Relaxed structures from a DFT study of RuO4 adsorbed on Ru(0001), with a quarter layer of O in hcp hollows (2×2)

They can include metastable forms and reference structures, such as a clean host or a free molecule. Learned potentials proposed many of the starting structures, and made any amorphous part.

A slab (O8Ru65), relaxed in r2SCAN+rVV10 with the first 32 atoms held:
73
Lattice="10.788 0 0 -5.394 9.3427 0 0 0 24" pbc="T T F"
Ru 0 1.557 5
Ru 2.697 1.557 5
Ru 5.394 1.557 5
Ru 8.091 1.557 5
Ru -1.349 3.893 5
Ru 1.349 3.893 5
Ru 4.045 3.893 5
Ru 6.743 3.893 5
Ru -2.697 6.229 5
Ru 0 6.229 5
Ru 2.697 6.229 5
Ru 5.394 6.229 5
Ru -4.045 8.564 5
Ru -1.349 8.564 5
Ru 1.349 8.564 5
Ru 4.045 8.564 5
Ru 1.349 0.779 7.126
Ru 4.045 0.779 7.126
Ru 6.743 0.779 7.126
Ru 9.44 0.779 7.126
Ru 0 3.114 7.126
Ru 2.697 3.114 7.126
Ru 5.394 3.114 7.126
Ru 8.091 3.114 7.126
Ru -1.349 5.45 7.126
Ru 1.349 5.45 7.126
Ru 4.045 5.45 7.126
Ru 6.743 5.45 7.126
Ru -2.697 7.786 7.126
Ru 0 7.786 7.126
Ru 2.697 7.786 7.126
Ru 5.394 7.786 7.126
Ru 0.005 1.514 9.245
Ru 2.714 1.536 9.243
Ru 5.398 1.544 9.227
Ru 8.078 1.536 9.244
Ru -1.38 3.913 9.222
Ru 1.381 3.916 9.22
Ru -2.695 6.228 9.235
Ru 2.701 6.23 9.236
Ru 4.063 3.9 9.287
Ru 6.728 3.898 9.284
Ru 0.002 6.211 9.26
Ru 5.395 6.205 9.26
Ru -4.022 8.58 9.251
Ru -1.38 8.579 9.27
Ru 1.386 8.576 9.274
Ru 4.023 8.576 9.25
Ru 0.004 3.154 11.16
Ru 2.639 3.056 11.289
Ru 8.151 3.055 11.29
Ru -0.002 7.801 11.269
Ru 5.396 7.886 11.275
Ru 3.971 0.705 11.363
Ru 6.817 0.703 11.365
Ru 5.396 3.206 11.367
Ru -1.27 5.401 11.368
Ru 1.27 5.408 11.368
Ru 4.132 5.423 11.372
Ru 6.664 5.428 11.365
Ru -2.666 7.847 11.362
Ru 2.665 7.844 11.364
Ru 1.398 0.767 11.517
Ru 9.394 0.778 11.516
O 5.395 1.547 12.468
O -2.724 6.24 12.502
O 2.735 6.232 12.501
O 5.394 9.255 12.72
O 1.436 2.385 12.887
O 9.332 2.382 12.9
O -0.002 4.729 12.938
Ru -0.007 3.095 13.993
O -0.004 3.061 15.64

A slab (O8Ru65), relaxed in r2SCAN+rVV10 with the first 32 atoms held:
73
Lattice="10.788 0 0 -5.394 9.3427 0 0 0 24" pbc="T T F"
Ru 0 1.557 5
Ru 2.697 1.557 5
Ru 5.394 1.557 5
Ru 8.091 1.557 5
Ru -1.349 3.893 5
Ru 1.349 3.893 5
Ru 4.045 3.893 5
Ru 6.743 3.893 5
Ru -2.697 6.229 5
Ru 0 6.229 5
Ru 2.697 6.229 5
Ru 5.394 6.229 5
Ru -4.045 8.564 5
Ru -1.349 8.564 5
Ru 1.349 8.564 5
Ru 4.045 8.564 5
Ru 1.349 0.779 7.126
Ru 4.045 0.779 7.126
Ru 6.743 0.779 7.126
Ru 9.44 0.779 7.126
Ru 0 3.114 7.126
Ru 2.697 3.114 7.126
Ru 5.394 3.114 7.126
Ru 8.091 3.114 7.126
Ru -1.349 5.45 7.126
Ru 1.349 5.45 7.126
Ru 4.045 5.45 7.126
Ru 6.743 5.45 7.126
Ru -2.697 7.786 7.126
Ru 0 7.786 7.126
Ru 2.697 7.786 7.126
Ru 5.394 7.786 7.126
Ru 8.083 1.501 9.227
Ru -0.002 1.558 9.241
Ru 5.394 1.555 9.239
Ru -1.304 3.928 9.227
Ru 6.7 3.918 9.244
Ru -2.695 6.23 9.239
Ru 2.699 6.228 9.232
Ru 2.697 1.534 9.257
Ru 1.328 3.903 9.268
Ru 4.066 3.894 9.263
Ru 0.005 6.211 9.265
Ru 5.403 6.211 9.263
Ru -4.025 8.576 9.257
Ru -1.374 8.579 9.254
Ru 1.367 8.569 9.265
Ru 4.027 8.577 9.268
Ru 8.1 3.109 11.204
Ru 3.949 0.731 11.349
Ru 2.69 3.113 11.263
Ru 1.293 5.424 11.349
Ru 4.088 5.425 11.338
Ru -0.01 7.791 11.261
Ru 2.692 7.847 11.349
Ru 5.392 7.793 11.264
Ru -2.703 7.893 11.349
Ru 1.437 0.727 11.35
Ru 6.783 0.723 11.394
Ru 9.382 0.72 11.409
Ru 0.022 3.194 11.41
Ru 5.377 3.203 11.428
Ru -1.28 5.443 11.395
Ru 6.657 5.421 11.428
O 0.096 1.502 12.524
O 5.298 1.5 12.525
O 2.696 6.229 12.515
O -2.696 6.34 12.526
O 8.022 1.651 12.788
O -1.464 3.906 12.789
O 6.447 4.064 12.994
Ru 7.895 3.227 13.989
O 7.868 3.242 15.637

A slab (O8Ru65), relaxed in r2SCAN+rVV10 with the first 32 atoms held:
73
Lattice="10.788 0 0 -5.394 9.3427 0 0 0 24" pbc="T T F"
Ru 0 1.557 5
Ru 2.697 1.557 5
Ru 5.394 1.557 5
Ru 8.091 1.557 5
Ru -1.349 3.893 5
Ru 1.349 3.893 5
Ru 4.045 3.893 5
Ru 6.743 3.893 5
Ru -2.697 6.229 5
Ru 0 6.229 5
Ru 2.697 6.229 5
Ru 5.394 6.229 5
Ru -4.045 8.564 5
Ru -1.349 8.564 5
Ru 1.349 8.564 5
Ru 4.045 8.564 5
Ru 1.349 0.779 7.126
Ru 4.045 0.779 7.126
Ru 6.743 0.779 7.126
Ru 9.44 0.779 7.126
Ru 0 3.114 7.126
Ru 2.697 3.114 7.126
Ru 5.394 3.114 7.126
Ru 8.091 3.114 7.126
Ru -1.349 5.45 7.126
Ru 1.349 5.45 7.126
Ru 4.045 5.45 7.126
Ru 6.743 5.45 7.126
Ru -2.697 7.786 7.126
Ru 0 7.786 7.126
Ru 2.697 7.786 7.126
Ru 5.394 7.786 7.126
Ru 0.012 1.548 9.222
Ru 5.386 1.549 9.225
Ru 8.093 1.544 9.245
Ru -2.694 6.237 9.226
Ru 2.701 6.225 9.208
Ru 2.7 1.518 9.319
Ru -1.328 3.897 9.25
Ru 1.327 3.902 9.257
Ru 4.066 3.902 9.26
Ru 6.723 3.898 9.251
Ru 0.009 6.203 9.259
Ru 5.385 6.208 9.258
Ru -4.019 8.578 9.266
Ru -1.379 8.582 9.268
Ru 1.375 8.567 9.255
Ru 4.021 8.567 9.254
Ru 8.091 3.114 11.248
Ru 6.842 0.746 11.339
Ru 9.344 0.746 11.339
Ru -0.022 3.208 11.339
Ru 2.696 3.179 11.312
Ru 5.416 3.213 11.338
Ru -1.273 5.379 11.34
Ru 1.259 5.426 11.348
Ru 4.137 5.426 11.35
Ru 6.67 5.381 11.337
Ru 0.014 7.774 11.309
Ru 5.386 7.78 11.306
Ru 2.697 7.875 11.346
Ru 1.359 0.777 11.511
Ru 4.041 0.784 11.512
Ru -2.7 7.773 11.454
O -0.164 1.644 12.541
O 5.567 1.647 12.538
O -2.695 6.045 12.526
O 2.702 6.239 12.47
O -1.184 8.456 12.639
O -4.205 8.455 12.65
O 2.693 3.374 13.321
Ru 2.7 1.615 13.555
O 2.711 0.463 14.744

A slab (O8Ru65), relaxed in rev-vdW-DF2 with the first 32 atoms held:
73
Lattice="10.8452 0 0 -5.4226 9.3922 0 0 0 24.1272" pbc="T T F"
Ru 0 1.565 5.027
Ru 2.711 1.565 5.027
Ru 5.423 1.565 5.027
Ru 8.134 1.565 5.027
Ru -1.356 3.914 5.027
Ru 1.356 3.914 5.027
Ru 4.066 3.914 5.027
Ru 6.779 3.914 5.027
Ru -2.711 6.262 5.027
Ru 0 6.262 5.027
Ru 2.711 6.262 5.027
Ru 5.423 6.262 5.027
Ru -4.066 8.609 5.027
Ru -1.356 8.609 5.027
Ru 1.356 8.609 5.027
Ru 4.066 8.609 5.027
Ru 1.356 0.783 7.164
Ru 4.066 0.783 7.164
Ru 6.779 0.783 7.164
Ru 9.49 0.783 7.164
Ru 0 3.131 7.164
Ru 2.711 3.131 7.164
Ru 5.423 3.131 7.164
Ru 8.134 3.131 7.164
Ru -1.356 5.479 7.164
Ru 1.356 5.479 7.164
Ru 4.066 5.479 7.164
Ru 6.779 5.479 7.164
Ru -2.711 7.827 7.164
Ru 0 7.827 7.164
Ru 2.711 7.827 7.164
Ru 5.423 7.827 7.164
Ru 2.715 1.55 9.315
Ru 8.134 1.548 9.313
Ru 0.002 1.565 9.279
Ru 5.425 1.565 9.289
Ru -1.338 3.921 9.318
Ru 1.34 3.921 9.315
Ru 4.091 3.924 9.302
Ru 6.761 3.925 9.303
Ru 0.013 6.205 9.275
Ru 5.428 6.241 9.303
Ru -2.699 6.267 9.29
Ru 2.717 6.257 9.289
Ru -4.045 8.614 9.316
Ru -1.404 8.648 9.274
Ru 1.395 8.631 9.295
Ru 4.048 8.616 9.312
Ru 2.716 3.135 11.328
Ru 8.132 3.14 11.326
Ru -0.019 7.819 11.262
Ru 5.43 7.826 11.325
Ru 1.413 0.755 11.409
Ru 9.453 0.762 11.4
Ru 0.004 3.189 11.411
Ru 5.427 3.237 11.408
Ru 4.164 5.431 11.408
Ru 6.691 5.431 11.407
Ru 6.866 0.75 11.484
Ru 4.005 0.782 11.458
Ru -1.294 5.417 11.464
Ru 1.319 5.43 11.456
Ru -2.739 7.906 11.471
Ru 2.721 7.915 11.486
O 0.012 1.566 12.585
O 5.432 1.679 12.593
O -2.799 6.203 12.588
O 2.815 6.206 12.591
O 0.078 6.36 12.862
O -1.238 8.63 12.858
O 1.671 8.789 13.075
Ru 0.206 7.95 14.054
O 0.242 7.972 15.716

A slab (O8Ru65), relaxed in vdW-DF2 with the first 32 atoms held:
73
Lattice="11.1785 0 0 -5.5893 9.6809 0 0 0 24.8688" pbc="T T F"
Ru 0 1.613 5.181
Ru 2.795 1.613 5.181
Ru 5.589 1.613 5.181
Ru 8.384 1.613 5.181
Ru -1.398 4.034 5.181
Ru 1.398 4.034 5.181
Ru 4.191 4.034 5.181
Ru 6.987 4.034 5.181
Ru -2.795 6.455 5.181
Ru 0 6.455 5.181
Ru 2.795 6.455 5.181
Ru 5.589 6.455 5.181
Ru -4.191 8.874 5.181
Ru -1.398 8.874 5.181
Ru 1.398 8.874 5.181
Ru 4.191 8.874 5.181
Ru 1.398 0.807 7.384
Ru 4.191 0.807 7.384
Ru 6.987 0.807 7.384
Ru 9.782 0.807 7.384
Ru 0 3.227 7.384
Ru 2.795 3.227 7.384
Ru 5.589 3.227 7.384
Ru 8.384 3.227 7.384
Ru -1.398 5.647 7.384
Ru 1.398 5.647 7.384
Ru 4.191 5.647 7.384
Ru 6.987 5.647 7.384
Ru -2.795 8.068 7.384
Ru 0 8.068 7.384
Ru 2.795 8.068 7.384
Ru 5.589 8.068 7.384
Ru 0.002 1.613 9.557
Ru 2.802 1.594 9.604
Ru 5.592 1.613 9.571
Ru 8.383 1.592 9.602
Ru -1.376 4.045 9.608
Ru 1.38 4.045 9.605
Ru 4.221 4.047 9.591
Ru 6.967 4.048 9.591
Ru 0.015 6.382 9.559
Ru 5.595 6.43 9.592
Ru -2.781 6.46 9.571
Ru 2.799 6.451 9.571
Ru -4.166 8.879 9.606
Ru -1.457 8.921 9.558
Ru 1.446 8.9 9.583
Ru 4.169 8.882 9.601
Ru -0.026 8.056 11.581
Ru 2.801 3.232 11.667
Ru 8.384 3.235 11.664
Ru 5.596 8.068 11.664
Ru 1.471 0.772 11.762
Ru 4.113 0.809 11.821
Ru 7.092 0.775 11.85
Ru 9.73 0.778 11.751
Ru 0.006 3.304 11.764
Ru 5.595 3.352 11.762
Ru -1.328 5.568 11.827
Ru 1.355 5.582 11.82
Ru 4.305 5.592 11.761
Ru 6.885 5.591 11.761
Ru -2.833 8.163 11.835
Ru 2.815 8.172 11.853
O 0.013 1.615 12.919
O 5.599 1.743 12.939
O -2.892 6.39 12.932
O 2.913 6.39 12.938
O 0.087 6.573 13.244
O -1.256 8.89 13.239
O 1.705 9.049 13.479
Ru 0.21 8.191 14.476
O 0.23 8.207 16.162

A slab (O8Ru65), relaxed in rev-vdW-DF2 with the first 32 atoms held:
73
Lattice="10.8452 0 0 -5.4226 9.3922 0 0 0 24.1272" pbc="T T F"
Ru 0 1.565 5.027
Ru 2.711 1.565 5.027
Ru 5.423 1.565 5.027
Ru 8.134 1.565 5.027
Ru -1.356 3.914 5.027
Ru 1.356 3.914 5.027
Ru 4.066 3.914 5.027
Ru 6.779 3.914 5.027
Ru -2.711 6.262 5.027
Ru 0 6.262 5.027
Ru 2.711 6.262 5.027
Ru 5.423 6.262 5.027
Ru -4.066 8.609 5.027
Ru -1.356 8.609 5.027
Ru 1.356 8.609 5.027
Ru 4.066 8.609 5.027
Ru 1.356 0.783 7.164
Ru 4.066 0.783 7.164
Ru 6.779 0.783 7.164
Ru 9.49 0.783 7.164
Ru 0 3.131 7.164
Ru 2.711 3.131 7.164
Ru 5.423 3.131 7.164
Ru 8.134 3.131 7.164
Ru -1.356 5.479 7.164
Ru 1.356 5.479 7.164
Ru 4.066 5.479 7.164
Ru 6.779 5.479 7.164
Ru -2.711 7.827 7.164
Ru 0 7.827 7.164
Ru 2.711 7.827 7.164
Ru 5.423 7.827 7.164
Ru 0.013 1.556 9.274
Ru 5.414 1.557 9.277
Ru 8.136 1.552 9.293
Ru -1.336 3.917 9.297
Ru 1.337 3.922 9.306
Ru 4.085 3.921 9.309
Ru 6.759 3.918 9.299
Ru 0.009 6.238 9.305
Ru 5.414 6.242 9.305
Ru -2.709 6.27 9.277
Ru 2.715 6.258 9.257
Ru -4.043 8.623 9.31
Ru -1.383 8.626 9.313
Ru 1.38 8.612 9.303
Ru 4.045 8.612 9.302
Ru 2.714 1.528 9.366
Ru 8.134 3.13 11.309
Ru 6.877 0.75 11.398
Ru 9.395 0.751 11.398
Ru -0.022 3.222 11.397
Ru 2.711 3.193 11.38
Ru 5.445 3.228 11.397
Ru -1.281 5.408 11.399
Ru 6.706 5.411 11.397
Ru 1.268 5.458 11.406
Ru 4.156 5.456 11.409
Ru 0.013 7.814 11.368
Ru 5.415 7.82 11.366
Ru 2.711 7.912 11.404
Ru -2.714 7.816 11.513
Ru 1.367 0.779 11.57
Ru 4.06 0.786 11.572
O 2.716 6.272 12.539
O -0.164 1.653 12.606
O 5.595 1.656 12.604
O -2.709 6.077 12.592
O -4.229 8.497 12.718
O -1.188 8.498 12.709
O 2.706 3.398 13.388
Ru 2.713 1.628 13.629
O 2.722 0.463 14.823

A slab (O8Ru65), relaxed in vdW-DF2 with the first 32 atoms held:
73
Lattice="11.1785 0 0 -5.5893 9.6809 0 0 0 24.8688" pbc="T T F"
Ru 0 1.613 5.181
Ru 2.795 1.613 5.181
Ru 5.589 1.613 5.181
Ru 8.384 1.613 5.181
Ru -1.398 4.034 5.181
Ru 1.398 4.034 5.181
Ru 4.191 4.034 5.181
Ru 6.987 4.034 5.181
Ru -2.795 6.455 5.181
Ru 0 6.455 5.181
Ru 2.795 6.455 5.181
Ru 5.589 6.455 5.181
Ru -4.191 8.874 5.181
Ru -1.398 8.874 5.181
Ru 1.398 8.874 5.181
Ru 4.191 8.874 5.181
Ru 1.398 0.807 7.384
Ru 4.191 0.807 7.384
Ru 6.987 0.807 7.384
Ru 9.782 0.807 7.384
Ru 0 3.227 7.384
Ru 2.795 3.227 7.384
Ru 5.589 3.227 7.384
Ru 8.384 3.227 7.384
Ru -1.398 5.647 7.384
Ru 1.398 5.647 7.384
Ru 4.191 5.647 7.384
Ru 6.987 5.647 7.384
Ru -2.795 8.068 7.384
Ru 0 8.068 7.384
Ru 2.795 8.068 7.384
Ru 5.589 8.068 7.384
Ru 2.798 6.452 9.533
Ru 0.014 1.603 9.552
Ru 5.578 1.604 9.555
Ru 8.386 1.597 9.577
Ru -1.374 4.039 9.581
Ru 1.376 4.045 9.595
Ru 4.212 4.043 9.6
Ru 6.964 4.04 9.582
Ru 0.013 6.425 9.595
Ru 5.578 6.431 9.595
Ru -2.792 6.467 9.556
Ru -4.164 8.888 9.597
Ru -1.428 8.892 9.598
Ru 1.426 8.877 9.592
Ru 4.165 8.878 9.591
Ru 2.798 1.569 9.666
Ru 8.384 3.226 11.643
Ru -0.024 3.338 11.748
Ru 2.793 3.286 11.721
Ru 5.614 3.343 11.748
Ru 6.904 5.566 11.748
Ru 0.025 8.048 11.721
Ru 5.569 8.055 11.718
Ru 7.101 0.772 11.752
Ru 9.67 0.771 11.752
Ru -1.314 5.565 11.75
Ru 1.293 5.621 11.762
Ru 4.296 5.62 11.763
Ru 2.794 8.174 11.76
Ru 1.422 0.812 11.94
Ru 4.173 0.818 11.943
Ru -2.798 8.052 11.864
O -0.179 1.713 12.948
O 5.776 1.716 12.947
O -2.793 6.249 12.939
O 2.8 6.468 12.875
O -4.372 8.752 13.069
O -1.214 8.753 13.059
O 2.79 3.463 13.795
Ru 2.796 1.674 14.082
O 2.799 0.503 15.303
